Relaxed crystal structures

MgZnBe2S4 (I-4), relaxed in HSE06:
{"group": "I-4", "cell": {"a": 5.255, "c": 10.124}, "sites": [["Be", "2a", 0, 0, 0], ["Be", "2c", 0, 0.5, 0.25], ["Mg", "2b", 0, 0, 0.5], ["Zn", "2d", 0, 0.5, 0.75], ["S", "8g", 0.2068, 0.2439, 0.1275]]}

Mg4ZnS5 (P3m1), relaxed in HSE06:
{"group": "P3m1", "cell": {"a": 3.716, "c": 15.276}, "sites": [["S", "1a", 0, 0, 0], ["Zn", "1b", "1/3", "2/3", 0.0771], ["S", "1b", "1/3", "2/3", 0.2204], ["Mg", "1c", "2/3", "1/3", 0.3005], ["S", "1a", 0, 0, 0.4097], ["Mg", "1b", "1/3", "2/3", 0.4977], ["S", "1c", "2/3", "1/3", 0.606], ["Mg", "1a", 0, 0, 0.6938], ["S", "1b", "1/3", "2/3", 0.8022], ["Mg", "1c", "2/3", "1/3", 0.8898]]}

Mg3ZnS4 (P3m1), relaxed in HSE06:
{"group": "P3m1", "cell": {"a": 3.975, "c": 12.866}, "sites": [["Zn", "1b", "1/3", "2/3", 0], ["S", "1b", "1/3", "2/3", 0.1829], ["Mg", "1c", "2/3", "1/3", 0.2446], ["S", "1c", "2/3", "1/3", 0.4355], ["Mg", "1b", "1/3", "2/3", 0.4987], ["S", "1b", "1/3", "2/3", 0.6894], ["Mg", "1c", "2/3", "1/3", 0.7526], ["S", "1c", "2/3", "1/3", 0.944]]}

Mg2ZnS3 (I-4m2), relaxed in HSE06:
{"group": "I-4m2", "cell": {"a": 3.945, "c": 16.776}, "sites": [["Zn", "2a", 0, 0, 0], ["Mg", "4e", 0, 0, 0.3359], ["S", "4f", 0, 0.5, 0.0784], ["S", "2d", 0, 0.5, 0.75]]}
